Relaxed structures from a DFT study of these cases:
- a 2-atom Ta cluster on Ti(0001)
- a single Ta adatom on Ti(0001)
- a 3-atom Ta cluster on Ti(0001)
- a 4-atom Ta cluster on Ti(0001)
- a 5-atom Ta cluster on Ti(0001)
- a 6-atom Ta cluster on Ti(0001)

They can include metastable forms and reference structures, such as a clean host or a free molecule. Learned potentials proposed many of the starting structures, and made any amorphous part.

A slab (Ta4Ti64, net moment 12.4 μB), relaxed in PBEsol with the first 32 atoms held:
68
Lattice="11.6044 0 0 5.8022 10.0497 0 0 0 25.1666" pbc="T T F"
Ti 0 0 1.982
Ti 2.901 0 1.982
Ti 5.802 0 1.982
Ti 8.703 0 1.982
Ti 1.45 2.512 1.982
Ti 4.352 2.512 1.982
Ti 7.253 2.512 1.982
Ti 10.154 2.512 1.982
Ti 2.901 5.025 1.982
Ti 5.802 5.025 1.982
Ti 8.703 5.025 1.982
Ti 11.604 5.025 1.982
Ti 4.352 7.537 1.982
Ti 7.253 7.537 1.982
Ti 10.154 7.537 1.982
Ti 13.055 7.537 1.982
Ti 2.901 1.675 4.273
Ti 5.802 1.675 4.273
Ti 8.703 1.675 4.273
Ti 11.604 1.675 4.273
Ti 4.352 4.187 4.273
Ti 7.253 4.187 4.273
Ti 10.154 4.187 4.273
Ti 13.055 4.187 4.273
Ti 5.802 6.7 4.273
Ti 8.703 6.7 4.273
Ti 11.604 6.7 4.273
Ti 14.506 6.7 4.273
Ti 7.253 9.212 4.273
Ti 10.154 9.212 4.273
Ti 13.055 9.212 4.273
Ti 15.956 9.212 4.273
Ti 2.994 5.026 6.51
Ti 13.008 7.456 6.51
Ti 15.909 7.618 6.51
Ti 8.828 0.03 6.613
Ti 5.682 0.078 6.597
Ti 1.443 2.369 6.598
Ti 5.766 4.902 6.612
Ti 11.516 5.117 6.613
Ti 7.381 7.603 6.598
Ti 2.901 0.001 6.687
Ti 4.288 2.566 6.73
Ti 10.231 7.564 6.729
Ti 5.787 9.97 6.73
Ti 7.287 2.446 6.757
Ti 10.193 2.576 6.757
Ti 8.628 5.028 6.757
Ti 13.013 4.14 8.538
Ti 5.865 6.688 8.538
Ti 13.035 9.273 8.539
Ti 14.506 6.7 8.713
Ti 8.742 1.556 8.913
Ti 11.608 1.645 8.882
Ti 2.867 1.69 8.897
Ti 5.773 1.687 8.882
Ti 7.13 4.213 8.914
Ti 10.237 4.281 8.913
Ti 8.728 6.719 8.882
Ti 7.257 9.177 8.896
Ti 10.183 9.234 8.896
Ti 4.248 4.32 9.018
Ti 11.771 6.723 9.019
Ti 15.894 9.057 9.019
Ta 13.578 5.172 10.738
Ta 4.69 6.663 10.737
Ta 13.647 8.27 10.738
Ta 14.507 6.704 12.488

A slab (Ta4Ti64, net moment 9.8 μB), relaxed in r2SCAN+rVV10 with the first 32 atoms held:
68
Lattice="11.712 0 0 5.856 10.1429 0 0 0 25.4" pbc="T T F"
Ti 0 0 2
Ti 2.928 0 2
Ti 5.856 0 2
Ti 8.784 0 2
Ti 1.464 2.535 2
Ti 4.392 2.535 2
Ti 7.32 2.535 2
Ti 10.248 2.535 2
Ti 2.928 5.072 2
Ti 5.856 5.072 2
Ti 8.784 5.072 2
Ti 11.712 5.072 2
Ti 4.392 7.607 2
Ti 7.32 7.607 2
Ti 10.248 7.607 2
Ti 13.176 7.607 2
Ti 2.928 1.691 4.313
Ti 5.856 1.691 4.313
Ti 8.784 1.691 4.313
Ti 11.712 1.691 4.313
Ti 4.392 4.226 4.313
Ti 7.32 4.226 4.313
Ti 10.248 4.226 4.313
Ti 13.176 4.226 4.313
Ti 5.856 6.762 4.313
Ti 8.784 6.762 4.313
Ti 11.712 6.762 4.313
Ti 14.64 6.762 4.313
Ti 7.32 9.297 4.313
Ti 10.248 9.297 4.313
Ti 13.176 9.297 4.313
Ti 16.104 9.297 4.313
Ti 0.05 0.02 6.601
Ti 8.71 0.05 6.642
Ti 1.471 2.482 6.602
Ti 11.631 5.11 6.642
Ti 10.231 2.544 6.66
Ti 3.058 5.124 6.655
Ti 4.411 7.468 6.655
Ti 4.338 2.538 6.834
Ti 7.349 2.525 6.829
Ti 8.807 5.051 6.829
Ti 10.266 7.645 6.824
Ti 7.29 7.652 6.834
Ti 11.688 10.107 6.824
Ti 2.886 0.023 6.86
Ti 5.958 5.012 6.862
Ti 13.258 7.559 6.854
Ti 13.258 4.291 8.539
Ti 16.088 9.194 8.539
Ti 11.749 1.668 8.908
Ti 8.992 1.617 9.045
Ti 5.867 1.675 8.995
Ti 10.415 4.081 9.045
Ti 4.383 4.246 9.039
Ti 11.755 6.686 9.032
Ti 5.834 6.759 9.039
Ti 8.803 6.76 8.995
Ti 13.262 9.298 9.032
Ti 2.776 1.772 9.15
Ti 7.448 4.152 9.117
Ti 14.673 6.742 9.125
Ti 10.168 9.343 9.096
Ti 7.173 9.387 9.15
Ta 12.779 3.574 10.813
Ta 16.47 9.966 10.813
Ta 1.19 1.002 11.326
Ta 10.484 2.399 11.286

A slab (Ta4Ti64, net moment 9.9 μB), relaxed in RPBE with the first 32 atoms held:
68
Lattice="11.8676 0 0 5.9338 10.2777 0 0 0 25.7376" pbc="T T F"
Ti 0 0 2.027
Ti 2.967 0 2.027
Ti 5.934 0 2.027
Ti 8.9 0 2.027
Ti 1.483 2.569 2.027
Ti 4.451 2.569 2.027
Ti 7.418 2.569 2.027
Ti 10.384 2.569 2.027
Ti 2.967 5.139 2.027
Ti 5.934 5.139 2.027
Ti 8.9 5.139 2.027
Ti 11.867 5.139 2.027
Ti 4.451 7.708 2.027
Ti 7.418 7.708 2.027
Ti 10.384 7.708 2.027
Ti 13.351 7.708 2.027
Ti 2.967 1.713 4.37
Ti 5.934 1.713 4.37
Ti 8.9 1.713 4.37
Ti 11.867 1.713 4.37
Ti 4.451 4.282 4.37
Ti 7.418 4.282 4.37
Ti 10.384 4.282 4.37
Ti 13.351 4.282 4.37
Ti 5.934 6.852 4.37
Ti 8.9 6.852 4.37
Ti 11.867 6.852 4.37
Ti 14.835 6.852 4.37
Ti 7.418 9.421 4.37
Ti 10.384 9.421 4.37
Ti 13.351 9.421 4.37
Ti 16.318 9.421 4.37
Ti 0.045 0.03 6.67
Ti 8.82 0.065 6.713
Ti 1.481 2.516 6.671
Ti 10.364 2.582 6.724
Ti 3.116 5.184 6.706
Ti 11.771 5.176 6.713
Ti 4.486 7.558 6.706
Ti 2.922 0.027 6.915
Ti 4.384 2.576 6.894
Ti 7.456 2.573 6.886
Ti 6.052 5.073 6.904
Ti 8.92 5.106 6.885
Ti 13.442 7.656 6.904
Ti 7.379 7.765 6.893
Ti 10.402 7.757 6.881
Ti 11.836 10.239 6.88
Ti 13.438 4.372 8.638
Ti 16.284 9.304 8.638
Ti 5.939 1.703 9.044
Ti 11.899 1.695 9.027
Ti 8.913 6.854 9.044
Ti 9.117 1.634 9.145
Ti 10.561 4.135 9.145
Ti 4.463 4.314 9.084
Ti 5.914 6.827 9.084
Ti 11.901 6.79 9.078
Ti 13.421 9.423 9.078
Ti 10.302 9.47 9.147
Ti 2.801 1.795 9.237
Ti 7.532 4.218 9.166
Ti 14.875 6.829 9.152
Ti 7.264 9.526 9.236
Ta 12.945 3.613 10.955
Ta 16.695 10.107 10.956
Ta 10.629 2.428 11.426
Ta 1.219 1.01 11.453

A slab (Ta4Ti64, net moment 10.9 μB), relaxed in r2SCAN+rVV10 with the first 32 atoms held:
68
Lattice="11.712 0 0 5.856 10.1429 0 0 0 25.4" pbc="T T F"
Ti 0 0 2
Ti 2.928 0 2
Ti 5.856 0 2
Ti 8.784 0 2
Ti 1.464 2.535 2
Ti 4.392 2.535 2
Ti 7.32 2.535 2
Ti 10.248 2.535 2
Ti 2.928 5.072 2
Ti 5.856 5.072 2
Ti 8.784 5.072 2
Ti 11.712 5.072 2
Ti 4.392 7.607 2
Ti 7.32 7.607 2
Ti 10.248 7.607 2
Ti 13.176 7.607 2
Ti 2.928 1.691 4.313
Ti 5.856 1.691 4.313
Ti 8.784 1.691 4.313
Ti 11.712 1.691 4.313
Ti 4.392 4.226 4.313
Ti 7.32 4.226 4.313
Ti 10.248 4.226 4.313
Ti 13.176 4.226 4.313
Ti 5.856 6.762 4.313
Ti 8.784 6.762 4.313
Ti 11.712 6.762 4.313
Ti 14.64 6.762 4.313
Ti 7.32 9.297 4.313
Ti 10.248 9.297 4.313
Ti 13.176 9.297 4.313
Ti 16.104 9.297 4.313
Ti 3.032 5.074 6.606
Ti 13.126 7.516 6.606
Ti 16.049 7.696 6.606
Ti 8.883 0.025 6.709
Ti 5.765 0.073 6.703
Ti 1.447 2.421 6.703
Ti 5.829 4.974 6.709
Ti 11.641 5.144 6.709
Ti 7.428 7.649 6.704
Ti 7.339 2.498 6.837
Ti 4.34 2.583 6.844
Ti 10.271 2.571 6.837
Ti 8.743 5.073 6.837
Ti 10.316 7.628 6.844
Ti 5.841 10.073 6.844
Ti 2.928 0 6.857
Ti 13.191 4.219 8.653
Ti 5.854 6.778 8.653
Ti 13.162 9.288 8.653
Ti 14.64 6.762 8.829
Ti 5.839 1.708 9.031
Ti 11.705 1.667 9.031
Ti 8.807 6.767 9.031
Ti 8.782 1.597 9.061
Ti 2.897 1.749 9.072
Ti 7.24 4.275 9.061
Ti 10.331 4.271 9.062
Ti 4.295 4.369 9.147
Ti 11.884 6.774 9.147
Ti 16.029 9.143 9.148
Ti 7.285 9.241 9.072
Ti 10.314 9.295 9.072
Ta 13.711 5.177 10.859
Ta 4.765 6.75 10.86
Ta 13.731 8.358 10.859
Ta 14.639 6.761 12.569

A slab (Ta4Ti64, net moment 11.1 μB), relaxed in RPBE with the first 32 atoms held:
68
Lattice="11.8676 0 0 5.9338 10.2777 0 0 0 25.7376" pbc="T T F"
Ti 0 0 2.027
Ti 2.967 0 2.027
Ti 5.934 0 2.027
Ti 8.9 0 2.027
Ti 1.483 2.569 2.027
Ti 4.451 2.569 2.027
Ti 7.418 2.569 2.027
Ti 10.384 2.569 2.027
Ti 2.967 5.139 2.027
Ti 5.934 5.139 2.027
Ti 8.9 5.139 2.027
Ti 11.867 5.139 2.027
Ti 4.451 7.708 2.027
Ti 7.418 7.708 2.027
Ti 10.384 7.708 2.027
Ti 13.351 7.708 2.027
Ti 2.967 1.713 4.37
Ti 5.934 1.713 4.37
Ti 8.9 1.713 4.37
Ti 11.867 1.713 4.37
Ti 4.451 4.282 4.37
Ti 7.418 4.282 4.37
Ti 10.384 4.282 4.37
Ti 13.351 4.282 4.37
Ti 5.934 6.852 4.37
Ti 8.9 6.852 4.37
Ti 11.867 6.852 4.37
Ti 14.835 6.852 4.37
Ti 7.418 9.421 4.37
Ti 10.384 9.421 4.37
Ti 13.351 9.421 4.37
Ti 16.318 9.421 4.37
Ti 3.065 5.146 6.673
Ti 13.307 7.62 6.673
Ti 16.263 7.79 6.673
Ti 9.012 0.029 6.777
Ti 5.825 0.074 6.766
Ti 1.473 2.438 6.766
Ti 5.903 5.028 6.776
Ti 11.787 5.221 6.776
Ti 7.536 7.765 6.766
Ti 2.967 0 6.886
Ti 7.445 2.523 6.897
Ti 4.392 2.623 6.897
Ti 10.411 2.617 6.896
Ti 8.846 5.138 6.897
Ti 10.459 7.732 6.898
Ti 5.917 10.2 6.898
Ti 13.337 4.252 8.755
Ti 5.967 6.854 8.755
Ti 13.332 9.448 8.757
Ti 14.835 6.852 8.944
Ti 8.92 1.617 9.113
Ti 2.935 1.749 9.113
Ti 5.918 1.732 9.082
Ti 11.858 1.69 9.082
Ti 7.324 4.315 9.113
Ti 10.459 4.347 9.113
Ti 8.925 6.855 9.082
Ti 7.402 9.375 9.113
Ti 10.432 9.431 9.113
Ti 4.346 4.433 9.234
Ti 12.051 6.866 9.235
Ti 16.24 9.255 9.235
Ta 13.915 5.304 11.015
Ta 4.767 6.826 11.015
Ta 13.958 8.421 11.017
Ta 14.835 6.849 12.817

A slab (Ta5Ti64, net moment 11 μB), relaxed in PBEsol with the first 32 atoms held:
69
Lattice="11.6044 0 0 5.8022 10.0497 0 0 0 25.1666" pbc="T T F"
Ti 0 0 1.982
Ti 2.901 0 1.982
Ti 5.802 0 1.982
Ti 8.703 0 1.982
Ti 1.45 2.512 1.982
Ti 4.352 2.512 1.982
Ti 7.253 2.512 1.982
Ti 10.154 2.512 1.982
Ti 2.901 5.025 1.982
Ti 5.802 5.025 1.982
Ti 8.703 5.025 1.982
Ti 11.604 5.025 1.982
Ti 4.352 7.537 1.982
Ti 7.253 7.537 1.982
Ti 10.154 7.537 1.982
Ti 13.055 7.537 1.982
Ti 2.901 1.675 4.273
Ti 5.802 1.675 4.273
Ti 8.703 1.675 4.273
Ti 11.604 1.675 4.273
Ti 4.352 4.187 4.273
Ti 7.253 4.187 4.273
Ti 10.154 4.187 4.273
Ti 13.055 4.187 4.273
Ti 5.802 6.7 4.273
Ti 8.703 6.7 4.273
Ti 11.604 6.7 4.273
Ti 14.506 6.7 4.273
Ti 7.253 9.212 4.273
Ti 10.154 9.212 4.273
Ti 13.055 9.212 4.273
Ti 15.956 9.212 4.273
Ti 10.062 2.445 6.497
Ti 11.693 4.974 6.497
Ti 8.706 5.121 6.548
Ti 10.071 7.486 6.548
Ti 13.067 7.65 6.496
Ti 4.457 7.593 6.62
Ti 5.807 9.93 6.618
Ti 5.875 -0.001 6.657
Ti 2.776 0.098 6.669
Ti 7.29 2.448 6.658
Ti 13.102 2.613 6.658
Ti 14.442 4.934 6.657
Ti 5.653 5.085 6.67
Ti 4.441 2.462 6.78
Ti 7.352 7.476 6.774
Ti 14.533 10.035 6.811
Ti 11.624 1.639 8.588
Ti 10.183 4.141 8.623
Ti 7.226 4.203 8.634
Ti 11.659 6.697 8.623
Ti 14.545 6.7 8.589
Ti 10.127 9.227 8.634
Ti 2.855 1.754 8.923
Ti 4.259 4.187 8.925
Ti 5.837 6.702 8.911
Ti 7.268 9.179 8.908
Ti 5.91 1.612 8.969
Ti 8.795 1.797 9.033
Ti 12.995 9.071 9.032
Ti 16 9.187 8.959
Ti 12.914 4.268 9.226
Ti 8.931 6.568 9.27
Ta 10.902 2.727 10.777
Ta 8.581 4.043 10.788
Ta 13.242 6.782 10.777
Ta 10.943 8.133 10.788
Ta 10.895 5.434 10.998

A slab (Ta5Ti64, net moment 11.2 μB), relaxed in PBEsol with the first 32 atoms held:
69
Lattice="11.6044 0 0 5.8022 10.0497 0 0 0 25.1666" pbc="T T F"
Ti 0 0 1.982
Ti 2.901 0 1.982
Ti 5.802 0 1.982
Ti 8.703 0 1.982
Ti 1.45 2.512 1.982
Ti 4.352 2.512 1.982
Ti 7.253 2.512 1.982
Ti 10.154 2.512 1.982
Ti 2.901 5.025 1.982
Ti 5.802 5.025 1.982
Ti 8.703 5.025 1.982
Ti 11.604 5.025 1.982
Ti 4.352 7.537 1.982
Ti 7.253 7.537 1.982
Ti 10.154 7.537 1.982
Ti 13.055 7.537 1.982
Ti 2.901 1.675 4.273
Ti 5.802 1.675 4.273
Ti 8.703 1.675 4.273
Ti 11.604 1.675 4.273
Ti 4.352 4.187 4.273
Ti 7.253 4.187 4.273
Ti 10.154 4.187 4.273
Ti 13.055 4.187 4.273
Ti 5.802 6.7 4.273
Ti 8.703 6.7 4.273
Ti 11.604 6.7 4.273
Ti 14.506 6.7 4.273
Ti 7.253 9.212 4.273
Ti 10.154 9.212 4.273
Ti 13.055 9.212 4.273
Ti 15.956 9.212 4.273
Ti 2.845 0.122 6.524
Ti 5.667 5.009 6.519
Ti 8.714 5.109 6.529
Ti 10.089 7.492 6.532
Ti 5.978 0.011 6.559
Ti 7.333 2.353 6.56
Ti 11.591 5.033 6.614
Ti 4.363 7.54 6.647
Ti 7.251 7.538 6.55
Ti 5.806 10.028 6.648
Ti 10.115 2.522 6.717
Ti 13.03 7.564 6.719
Ti 4.438 2.463 6.773
Ti 13.059 2.565 6.793
Ti 14.464 4.994 6.801
Ti 14.621 9.987 6.755
Ti 7.191 4.069 8.441
Ti 10.232 9.338 8.452
Ti 5.935 6.559 8.806
Ti 7.447 9.171 8.816
Ti 2.949 1.61 8.932
Ti 5.86 1.65 8.942
Ti 11.603 1.603 8.892
Ti 8.683 1.651 8.934
Ti 4.441 4.181 8.935
Ti 10.01 4.223 8.871
Ti 12.849 4.303 8.938
Ti 14.566 6.739 8.899
Ti 11.501 6.807 8.873
Ti 16.164 9.091 8.901
Ti 13.068 9.247 8.931
Ti 8.727 6.69 9.081
Ta 7.609 4.901 10.717
Ta 9.724 8.565 10.705
Ta 6.811 7.765 10.907
Ta 10.499 5.635 10.957
Ta 8.656 6.767 12.236

A slab (Ta5Ti64, net moment 13.1 μB), relaxed in r2SCAN+rVV10 with the first 32 atoms held:
69
Lattice="11.712 0 0 5.856 10.1429 0 0 0 25.4" pbc="T T F"
Ti 0 0 2
Ti 2.928 0 2
Ti 5.856 0 2
Ti 8.784 0 2
Ti 1.464 2.535 2
Ti 4.392 2.535 2
Ti 7.32 2.535 2
Ti 10.248 2.535 2
Ti 2.928 5.072 2
Ti 5.856 5.072 2
Ti 8.784 5.072 2
Ti 11.712 5.072 2
Ti 4.392 7.607 2
Ti 7.32 7.607 2
Ti 10.248 7.607 2
Ti 13.176 7.607 2
Ti 2.928 1.691 4.313
Ti 5.856 1.691 4.313
Ti 8.784 1.691 4.313
Ti 11.712 1.691 4.313
Ti 4.392 4.226 4.313
Ti 7.32 4.226 4.313
Ti 10.248 4.226 4.313
Ti 13.176 4.226 4.313
Ti 5.856 6.762 4.313
Ti 8.784 6.762 4.313
Ti 11.712 6.762 4.313
Ti 14.64 6.762 4.313
Ti 7.32 9.297 4.313
Ti 10.248 9.297 4.313
Ti 13.176 9.297 4.313
Ti 16.104 9.297 4.313
Ti 10.148 2.477 6.592
Ti 11.794 5.024 6.609
Ti 8.789 5.165 6.622
Ti 10.169 7.555 6.622
Ti 13.177 7.723 6.592
Ti 5.925 0.008 6.746
Ti 7.347 2.472 6.746
Ti 4.485 7.645 6.75
Ti 5.87 10.043 6.75
Ti 2.822 0.09 6.757
Ti 13.207 2.634 6.77
Ti 14.571 4.995 6.77
Ti 5.725 5.117 6.757
Ti 4.443 2.506 6.862
Ti 7.402 7.559 6.875
Ti 14.669 10.126 6.905
Ti 11.692 1.701 8.726
Ti 10.273 4.173 8.743
Ti 7.347 4.251 8.715
Ti 11.77 6.767 8.743
Ti 14.62 6.773 8.726
Ti 10.24 9.262 8.715
Ti 2.878 1.74 9.064
Ti 5.916 1.656 9.094
Ti 4.324 4.244 9.064
Ti 5.92 6.73 9.06
Ti 7.38 9.257 9.06
Ti 16.136 9.279 9.115
Ti 8.864 1.797 9.162
Ti 13.124 9.175 9.163
Ti 9.018 6.626 9.349
Ti 13.005 4.325 9.43
Ta 10.949 2.767 10.937
Ta 8.64 4.107 10.905
Ta 13.326 6.884 10.937
Ta 11.011 8.213 10.905
Ta 10.982 5.493 11.139

A slab (Ta5Ti64, net moment 13.7 μB), relaxed in RPBE with the first 32 atoms held:
69
Lattice="11.8676 0 0 5.9338 10.2777 0 0 0 25.7376" pbc="T T F"
Ti 0 0 2.027
Ti 2.967 0 2.027
Ti 5.934 0 2.027
Ti 8.9 0 2.027
Ti 1.483 2.569 2.027
Ti 4.451 2.569 2.027
Ti 7.418 2.569 2.027
Ti 10.384 2.569 2.027
Ti 2.967 5.139 2.027
Ti 5.934 5.139 2.027
Ti 8.9 5.139 2.027
Ti 11.867 5.139 2.027
Ti 4.451 7.708 2.027
Ti 7.418 7.708 2.027
Ti 10.384 7.708 2.027
Ti 13.351 7.708 2.027
Ti 2.967 1.713 4.37
Ti 5.934 1.713 4.37
Ti 8.9 1.713 4.37
Ti 11.867 1.713 4.37
Ti 4.451 4.282 4.37
Ti 7.418 4.282 4.37
Ti 10.384 4.282 4.37
Ti 13.351 4.282 4.37
Ti 5.934 6.852 4.37
Ti 8.9 6.852 4.37
Ti 11.867 6.852 4.37
Ti 14.835 6.852 4.37
Ti 7.418 9.421 4.37
Ti 10.384 9.421 4.37
Ti 13.351 9.421 4.37
Ti 16.318 9.421 4.37
Ti 10.293 2.513 6.663
Ti 11.947 5.093 6.668
Ti 8.91 5.228 6.697
Ti 10.311 7.655 6.697
Ti 13.354 7.815 6.662
Ti 6.003 0.002 6.814
Ti 2.847 0.086 6.818
Ti 7.45 2.508 6.815
Ti 13.389 2.667 6.829
Ti 14.769 5.056 6.828
Ti 5.799 5.199 6.818
Ti 4.542 7.761 6.797
Ti 5.933 10.172 6.797
Ti 4.526 2.525 6.921
Ti 7.507 7.655 6.931
Ti 14.852 10.267 6.977
Ti 11.864 1.701 8.821
Ti 7.405 4.305 8.83
Ti 14.842 6.859 8.82
Ti 10.359 9.419 8.83
Ti 10.41 4.237 8.86
Ti 11.919 6.852 8.86
Ti 2.938 1.773 9.114
Ti 4.381 4.276 9.113
Ti 5.969 6.85 9.111
Ti 7.436 9.39 9.111
Ti 6.02 1.663 9.156
Ti 8.993 1.856 9.247
Ti 13.273 9.269 9.247
Ti 16.349 9.403 9.171
Ti 13.183 4.379 9.496
Ti 9.133 6.718 9.491
Ta 8.765 4.155 11.047
Ta 11.168 8.319 11.048
Ta 11.106 2.813 11.061
Ta 13.501 6.962 11.06
Ta 11.124 5.569 11.269

A slab (Ta5Ti64, net moment 11.4 μB), relaxed in r2SCAN+rVV10 with the first 32 atoms held:
69
Lattice="11.712 0 0 5.856 10.1429 0 0 0 25.4" pbc="T T F"
Ti 0 0 2
Ti 2.928 0 2
Ti 5.856 0 2
Ti 8.784 0 2
Ti 1.464 2.535 2
Ti 4.392 2.535 2
Ti 7.32 2.535 2
Ti 10.248 2.535 2
Ti 2.928 5.072 2
Ti 5.856 5.072 2
Ti 8.784 5.072 2
Ti 11.712 5.072 2
Ti 4.392 7.607 2
Ti 7.32 7.607 2
Ti 10.248 7.607 2
Ti 13.176 7.607 2
Ti 2.928 1.691 4.313
Ti 5.856 1.691 4.313
Ti 8.784 1.691 4.313
Ti 11.712 1.691 4.313
Ti 4.392 4.226 4.313
Ti 7.32 4.226 4.313
Ti 10.248 4.226 4.313
Ti 13.176 4.226 4.313
Ti 5.856 6.762 4.313
Ti 8.784 6.762 4.313
Ti 11.712 6.762 4.313
Ti 14.64 6.762 4.313
Ti 7.32 9.297 4.313
Ti 10.248 9.297 4.313
Ti 13.176 9.297 4.313
Ti 16.104 9.297 4.313
Ti 2.883 0.08 6.635
Ti 5.758 5.056 6.613
Ti 8.8 5.159 6.613
Ti 10.201 7.551 6.628
Ti 5.995 0.019 6.672
Ti 7.376 2.388 6.677
Ti 11.699 5.08 6.731
Ti 7.336 7.609 6.658
Ti 10.201 2.548 6.818
Ti 4.406 7.593 6.777
Ti 13.146 7.617 6.823
Ti 5.88 10.111 6.79
Ti 4.472 2.489 6.852
Ti 13.186 2.567 6.858
Ti 2.908 5.035 6.869
Ti 14.748 10.088 6.887
Ti 7.326 4.147 8.548
Ti 10.324 9.364 8.597
Ti 6.034 6.654 8.913
Ti 11.716 1.657 9.026
Ti 10.097 4.264 8.985
Ti 14.681 6.767 9.037
Ti 11.613 6.862 9.026
Ti 7.516 9.219 8.977
Ti 2.987 1.638 9.061
Ti 5.884 1.691 9.117
Ti 8.763 1.687 9.1
Ti 4.5 4.217 9.068
Ti 13.023 4.308 9.085
Ti 16.285 9.188 9.072
Ti 13.179 9.319 9.077
Ti 8.834 6.737 9.2
Ta 9.856 8.625 10.84
Ta 7.711 4.926 10.859
Ta 10.573 5.631 11.124
Ta 6.924 7.721 11.102
Ta 8.823 6.837 12.403

A slab (Ta5Ti64, net moment 12.9 μB), relaxed in RPBE with the first 32 atoms held:
69
Lattice="11.8676 0 0 5.9338 10.2777 0 0 0 25.7376" pbc="T T F"
Ti 0 0 2.027
Ti 2.967 0 2.027
Ti 5.934 0 2.027
Ti 8.9 0 2.027
Ti 1.483 2.569 2.027
Ti 4.451 2.569 2.027
Ti 7.418 2.569 2.027
Ti 10.384 2.569 2.027
Ti 2.967 5.139 2.027
Ti 5.934 5.139 2.027
Ti 8.9 5.139 2.027
Ti 11.867 5.139 2.027
Ti 4.451 7.708 2.027
Ti 7.418 7.708 2.027
Ti 10.384 7.708 2.027
Ti 13.351 7.708 2.027
Ti 2.967 1.713 4.37
Ti 5.934 1.713 4.37
Ti 8.9 1.713 4.37
Ti 11.867 1.713 4.37
Ti 4.451 4.282 4.37
Ti 7.418 4.282 4.37
Ti 10.384 4.282 4.37
Ti 13.351 4.282 4.37
Ti 5.934 6.852 4.37
Ti 8.9 6.852 4.37
Ti 11.867 6.852 4.37
Ti 14.835 6.852 4.37
Ti 7.418 9.421 4.37
Ti 10.384 9.421 4.37
Ti 13.351 9.421 4.37
Ti 16.318 9.421 4.37
Ti 6.093 0.019 6.719
Ti 2.907 0.109 6.69
Ti 7.485 2.423 6.721
Ti 5.809 5.132 6.685
Ti 8.912 5.224 6.687
Ti 7.42 7.707 6.718
Ti 10.321 7.658 6.691
Ti 11.852 5.151 6.775
Ti 4.464 7.709 6.823
Ti 5.938 10.255 6.826
Ti 4.517 2.531 6.915
Ti 10.338 2.583 6.876
Ti 13.352 2.618 6.939
Ti 14.792 5.111 6.944
Ti 13.315 7.74 6.879
Ti 14.932 10.222 6.929
Ti 7.371 4.188 8.658
Ti 10.452 9.525 8.67
Ti 6.088 6.73 9.03
Ti 7.605 9.354 9.045
Ti 3.013 1.647 9.126
Ti 5.972 1.701 9.133
Ti 8.87 1.709 9.135
Ti 11.862 1.662 9.09
Ti 4.539 4.279 9.125
Ti 10.235 4.332 9.081
Ti 13.151 4.394 9.14
Ti 14.871 6.882 9.094
Ti 11.751 6.958 9.093
Ti 16.505 9.31 9.116
Ti 13.339 9.453 9.134
Ti 8.928 6.84 9.328
Ta 7.805 5.026 11.001
Ta 9.956 8.743 10.978
Ta 10.73 5.752 11.232
Ta 7.008 7.903 11.213
Ta 8.901 6.924 12.551

A slab (Ta6Ti64, net moment 10.5 μB), relaxed in PBEsol with the first 32 atoms held:
70
Lattice="11.6044 0 0 5.8022 10.0497 0 0 0 25.1666" pbc="T T F"
Ti 0 0 1.982
Ti 2.901 0 1.982
Ti 5.802 0 1.982
Ti 8.703 0 1.982
Ti 1.45 2.512 1.982
Ti 4.352 2.512 1.982
Ti 7.253 2.512 1.982
Ti 10.154 2.512 1.982
Ti 2.901 5.025 1.982
Ti 5.802 5.025 1.982
Ti 8.703 5.025 1.982
Ti 11.604 5.025 1.982
Ti 4.352 7.537 1.982
Ti 7.253 7.537 1.982
Ti 10.154 7.537 1.982
Ti 13.055 7.537 1.982
Ti 2.901 1.675 4.273
Ti 5.802 1.675 4.273
Ti 8.703 1.675 4.273
Ti 11.604 1.675 4.273
Ti 4.352 4.187 4.273
Ti 7.253 4.187 4.273
Ti 10.154 4.187 4.273
Ti 13.055 4.187 4.273
Ti 5.802 6.7 4.273
Ti 8.703 6.7 4.273
Ti 11.604 6.7 4.273
Ti 14.506 6.7 4.273
Ti 7.253 9.212 4.273
Ti 10.154 9.212 4.273
Ti 13.055 9.212 4.273
Ti 15.956 9.212 4.273
Ti 10.133 2.469 6.51
Ti 8.673 5.025 6.48
Ti 11.68 5.047 6.536
Ti 13.018 7.619 6.502
Ti 2.847 0.101 6.634
Ti 2.862 4.92 6.612
Ti 7.256 7.434 6.63
Ti 10.021 7.498 6.557
Ti 4.462 7.626 6.634
Ti 11.695 10.042 6.631
Ti 7.309 2.381 6.652
Ti 13.097 2.62 6.689
Ti 5.638 5.099 6.688
Ti 5.819 9.994 6.65
Ti 14.609 10.036 6.791
Ti 4.481 2.456 6.853
Ti 7.112 4.079 8.624
Ti 10.178 4.224 8.639
Ti 14.581 6.679 8.563
Ti 11.632 1.704 8.678
Ti 11.553 6.893 8.731
Ti 10.198 9.298 8.738
Ti 7.42 9.054 8.819
Ti 4.214 4.218 8.941
Ti 8.676 6.406 8.931
Ti 5.981 1.567 9.023
Ti 2.832 1.69 8.954
Ti 5.84 6.716 8.981
Ti 13.15 9.113 8.957
Ti 16.07 9.18 9.001
Ti 8.87 1.858 9.064
Ti 12.863 4.383 9.15
Ta 13.359 6.751 10.74
Ta 10.902 2.967 10.823
Ta 8.522 4.196 10.757
Ta 9.122 8.008 10.835
Ta 10.75 5.764 10.98
Ta 11.571 8.612 11.027
